Relaxed structures: P42/mnm RuO2(110) on Pm-3m Ca3SnO(110)

5 cells of RuO2(110) on 3 of Ca3SnO(110), with [1-11] along [1-10]; the film is strained by +3.5% and −3.5% in the plane and −0.5% along its normal. The learned potential PET-MAD placed the film on the substrate, for up to three pairs of terminations. DFT then relaxed up to 6 Å on each side of the interface, with the rest of the substrate held and the rest of the film rigid, and the same atoms of each slab alone.

The interface (63 Ca, 101 O, 40 Ru and 21 Sn atoms), relaxed in r2SCAN+rVV10:
225
Lattice="0 6.8006 0 -14.4263 0 0 0 0 50.4" pbc="T T F"
Ca -12.029 5.445 7.164
Ca -7.22 5.445 7.164
Ca -2.411 5.445 7.164
Ca -9.621 3.309 8.473
Ca -4.812 3.309 8.473
Ca -0.003 3.309 8.473
O -12.028 3.603 8.517
O -7.22 3.603 8.517
O -2.411 3.603 8.517
Sn -9.621 6.731 8.569
Sn -4.813 6.731 8.569
Sn -0.004 6.731 8.569
Ca -12.023 1.62 10.005
Ca -7.214 1.62 10.005
Ca -2.405 1.62 10.005
Ca -12.023 5.021 10.348
Ca -7.214 5.021 10.348
Ca -2.405 5.021 10.348
Ca -9.619 0.031 11.91
Ca -4.81 0.031 11.91
Ca -0.001 0.031 11.91
Sn -9.62 3.364 11.928
Sn -4.811 3.364 11.928
Sn -0.003 3.364 11.928
O -12.025 6.799 11.941
O -7.216 6.799 11.941
O -2.408 6.799 11.941
Ca -12.022 1.7 13.599
Ca -7.213 1.7 13.599
Ca -2.404 1.7 13.599
Ca -12.022 5.101 13.599
Ca -7.213 5.101 13.599
Ca -2.404 5.101 13.599
Sn -9.618 0 15.299
Sn -4.809 0 15.299
Sn 0 0 15.299
O -12.022 3.4 15.299
Ca -9.618 3.4 15.299
O -7.213 3.4 15.299
Ca -4.809 3.4 15.299
O -2.404 3.4 15.299
Ca 0 3.4 15.299
Ca -12.022 1.7 16.999
Ca -7.213 1.7 16.999
Ca -2.404 1.7 16.999
Ca -12.022 5.101 16.999
Ca -7.213 5.101 16.999
Ca -2.404 5.101 16.999
O -12.022 0 18.7
Ca -9.618 0 18.7
O -7.213 0 18.7
Ca -4.809 0 18.7
O -2.404 0 18.7
Ca 0 0 18.7
Sn -9.618 3.4 18.7
Sn -4.809 3.4 18.7
Sn 0 3.4 18.7
Ca -12.022 1.7 20.4
Ca -7.213 1.7 20.4
Ca -2.404 1.7 20.4
Ca -12.022 5.101 20.4
Ca -7.213 5.101 20.4
Ca -2.404 5.101 20.4
Sn -9.618 0 22.1
Sn -4.809 0 22.1
Sn 0 0 22.1
O -12.022 3.4 22.1
Ca -9.618 3.4 22.1
O -7.213 3.4 22.1
Ca -4.809 3.4 22.1
O -2.404 3.4 22.1
Ca 0 3.4 22.1
Ca -12.022 1.7 23.8
Ca -7.213 1.7 23.8
Ca -2.404 1.7 23.8
Ca -12.022 5.101 23.8
Ca -7.213 5.101 23.8
Ca -2.404 5.101 23.8
Ca -9.609 0.015 25.401
Sn -4.805 3.353 25.398
Ca -0.01 6.742 25.412
Sn -14.405 3.4 25.463
Sn -9.629 3.365 25.455
O -12.013 6.791 25.533
O -7.272 6.774 25.491
Ca -4.764 6.797 25.51
O -2.338 6.76 25.515
Ca -7.046 1.733 27.122
Ca -12.101 1.771 27.237
Ca -7.289 4.883 27.247
Ca -2.6 4.908 27.152
Ca -11.923 5.026 27.189
Ca -2.057 1.839 27.45
O -11.896 3.407 28.613
O -7.571 3.129 28.739
Sn -4.913 6.489 28.74
O -2.184 3.595 28.897
Ca -9.953 3.391 29.78
Sn -13.482 0.791 30.011
Sn -10.58 6.6 30.019
Ca -13.292 4.049 30.225
Ca -7.422 1.326 30.331
Ca -3.577 2.373 30.257
Ca -2.1 5.643 30.274
Ca -6.512 4.23 30.449
O -11.278 4.814 31.174
O -14.303 6.02 31.17
O -5.583 2.206 31.342
O -2.653 0.703 31.403
O -8.415 3.368 31.399
O -10.873 2.392 32.444
Ru -9.963 0.654 32.545
O -7.975 1.029 32.52
O -13.741 3.737 32.498
O -2.212 5.099 32.486
Ru -12.837 1.968 32.584
O -3.259 3.009 32.584
O -11.893 0.269 32.671
Ru -4.157 1.3 32.726
O -0.372 1.639 32.727
Ru -9.916 4.045 32.684
Ru -4.198 4.775 32.709
Ru -12.785 5.423 32.702
O -9.007 5.71 32.681
O -5.128 6.483 32.689
Ru -1.259 6.79 32.719
Ru -7.032 2.707 32.777
Ru -1.279 3.349 32.762
O -6.157 4.396 32.786
Ru -7.088 6.122 32.825
O -2.712 0.628 33.891
O -5.583 1.991 33.911
O -8.526 3.335 33.908
O -11.371 4.713 33.86
O -14.243 6.051 33.876
O -9.892 0.682 34.578
O -12.762 2.05 34.586
O -1.22 3.4 34.637
O -4.126 4.735 34.627
O -7.005 6.088 34.7
O -4.648 0.279 35.831
Ru -2.685 0.658 35.823
O -0.717 1.035 35.797
Ru -11.337 1.337 35.788
O -7.541 1.643 35.823
Ru -5.573 2.014 35.829
O -3.607 2.392 35.81
Ru -14.206 2.695 35.81
O -10.429 3.004 35.826
Ru -8.471 3.38 35.827
O -6.5 3.747 35.816
Ru -2.681 4.061 35.818
O -13.303 4.366 35.823
Ru -11.346 4.741 35.813
O -9.388 5.118 35.807
Ru -5.563 5.407 35.843
O -1.76 5.724 35.817
Ru -14.224 6.098 35.815
O -12.263 6.48 35.797
Ru -8.475 6.789 35.818
O -9.896 0.657 37.036
O -12.782 2.017 37.036
O -1.241 3.377 37.036
O -4.126 4.737 37.036
O -7.011 6.098 37.036
O -2.683 0.658 37.749
O -5.569 2.018 37.749
O -8.454 3.379 37.749
O -11.339 4.739 37.749
O -14.224 6.099 37.749
O -11.856 0.287 38.967
Ru -9.895 0.659 38.98
O -7.934 1.03 38.966
Ru -4.125 1.339 38.951
O -0.315 1.647 38.967
Ru -12.78 2.019 38.98
O -10.819 2.39 38.966
Ru -7.011 2.699 38.951
O -3.2 3.007 38.967
Ru -1.239 3.379 38.98
O -13.705 3.75 38.966
Ru -9.896 4.059 38.951
O -6.085 4.367 38.967
Ru -4.125 4.739 38.98
O -2.164 5.111 38.966
Ru -12.781 5.419 38.951
O -8.971 5.728 38.967
Ru -7.01 6.099 38.98
O -5.049 6.471 38.966
Ru -1.24 6.779 38.951
O -2.684 0.659 40.146
O -5.569 2.019 40.146
O -8.454 3.379 40.146
O -11.339 4.739 40.146
O -14.225 6.099 40.146
O -9.894 0.661 40.913
O -12.78 2.021 40.913
O -1.239 3.381 40.913
O -4.124 4.741 40.913
O -7.009 6.101 40.913
Ru -2.68 0.659 42.019
Ru -5.565 2.02 42.019
Ru -8.45 3.38 42.019
Ru -11.335 4.74 42.019
Ru -14.221 6.1 42.019
O -4.632 0.305 42.156
O -0.727 1.016 42.155
Ru -11.339 1.342 42.193
O -7.517 1.665 42.156
O -3.612 2.376 42.155
Ru -14.224 2.702 42.193
O -10.403 3.025 42.156
O -6.498 3.736 42.155
Ru -2.683 4.062 42.193
O -13.288 4.386 42.156
O -9.383 5.096 42.155
Ru -5.568 5.422 42.193
O -1.747 5.746 42.156
O -12.268 6.457 42.155
Ru -8.454 6.782 42.193
O -9.899 0.66 43.266
O -12.784 2.02 43.266
O -1.243 3.38 43.266
O -4.128 4.74 43.266
O -7.013 6.101 43.266

The strained slab of P42/mnm RuO2(110) alone (80 O and 40 Ru atoms), relaxed in r2SCAN+rVV10:
120
Lattice="0 6.8006 0 -14.4263 0 0 0 0 25.6" pbc="T T F"
O -2.664 0.62 6.94
O -5.55 1.98 6.94
O -8.435 3.339 6.94
O -11.32 4.7 6.94
O -14.205 6.06 6.939
Ru -4.106 1.302 7.997
Ru -6.991 2.662 7.997
Ru -9.876 4.022 7.997
Ru -12.762 5.382 7.997
Ru -1.22 6.742 7.997
O -11.831 0.263 8.063
O -7.921 0.979 8.066
O -0.29 1.624 8.063
O -10.806 2.339 8.066
O -3.175 2.984 8.063
O -13.692 3.7 8.066
O -6.061 4.344 8.063
O -2.151 5.06 8.066
O -8.946 5.704 8.063
O -5.036 6.42 8.066
Ru -9.876 0.621 8.193
Ru -12.761 1.981 8.193
Ru -1.22 3.342 8.193
Ru -4.106 4.702 8.193
Ru -6.991 6.062 8.193
O -2.664 0.62 9.285
O -5.55 1.98 9.285
O -8.435 3.34 9.285
O -11.32 4.701 9.285
O -14.205 6.061 9.285
O -9.877 0.62 10.056
O -12.762 1.98 10.056
O -1.222 3.34 10.056
O -4.107 4.7 10.056
O -6.992 6.06 10.056
O -4.627 0.247 11.216
Ru -2.665 0.619 11.209
O -0.702 0.992 11.217
Ru -11.32 1.299 11.247
O -7.512 1.608 11.216
Ru -5.55 1.98 11.209
O -3.587 2.352 11.217
Ru -14.206 2.659 11.247
O -10.398 2.968 11.216
Ru -8.435 3.34 11.209
O -6.473 3.712 11.217
Ru -2.665 4.019 11.247
O -13.283 4.328 11.216
Ru -11.32 4.7 11.209
O -9.358 5.072 11.217
Ru -5.55 5.38 11.247
O -1.742 5.688 11.216
Ru -14.206 6.06 11.209
O -12.243 6.432 11.217
Ru -8.435 6.74 11.247
O -9.878 0.619 12.444
O -12.763 1.979 12.444
O -1.222 3.339 12.444
O -4.107 4.699 12.444
O -6.992 6.059 12.444
O -2.665 0.62 13.157
O -5.55 1.98 13.157
O -8.435 3.34 13.157
O -11.32 4.7 13.157
O -14.206 6.061 13.157
O -11.837 0.249 14.375
Ru -9.876 0.621 14.388
O -7.916 0.992 14.374
Ru -4.107 1.3 14.359
O -0.296 1.609 14.375
Ru -12.762 1.981 14.388
O -10.801 2.352 14.374
Ru -6.992 2.66 14.359
O -3.182 2.969 14.375
Ru -1.221 3.341 14.388
O -13.686 3.712 14.374
Ru -9.877 4.021 14.359
O -6.067 4.329 14.375
Ru -4.106 4.701 14.388
O -2.145 5.072 14.374
Ru -12.762 5.381 14.359
O -8.952 5.689 14.375
Ru -6.991 6.061 14.388
O -5.03 6.432 14.374
Ru -1.221 6.741 14.359
O -2.665 0.62 15.554
O -5.55 1.98 15.554
O -8.436 3.34 15.554
O -11.321 4.701 15.554
O -14.206 6.061 15.554
O -9.876 0.622 16.321
O -12.761 1.983 16.321
O -1.22 3.343 16.321
O -4.105 4.703 16.321
O -6.99 6.063 16.321
Ru -2.661 0.621 17.427
Ru -5.546 1.981 17.427
Ru -8.432 3.341 17.427
Ru -11.317 4.702 17.427
Ru -14.202 6.062 17.427
O -4.614 0.267 17.564
O -0.708 0.978 17.563
Ru -11.32 1.303 17.601
O -7.499 1.627 17.564
O -3.594 2.338 17.563
Ru -14.206 2.663 17.601
O -10.384 2.987 17.564
O -6.479 3.698 17.563
Ru -2.664 4.024 17.601
O -13.269 4.347 17.564
O -9.364 5.058 17.563
Ru -5.55 5.384 17.601
O -1.728 5.707 17.564
O -12.249 6.418 17.563
Ru -8.435 6.744 17.601
O -9.88 0.622 18.674
O -12.765 1.982 18.674
O -1.224 3.342 18.674
O -4.109 4.702 18.674
O -6.995 6.062 18.674
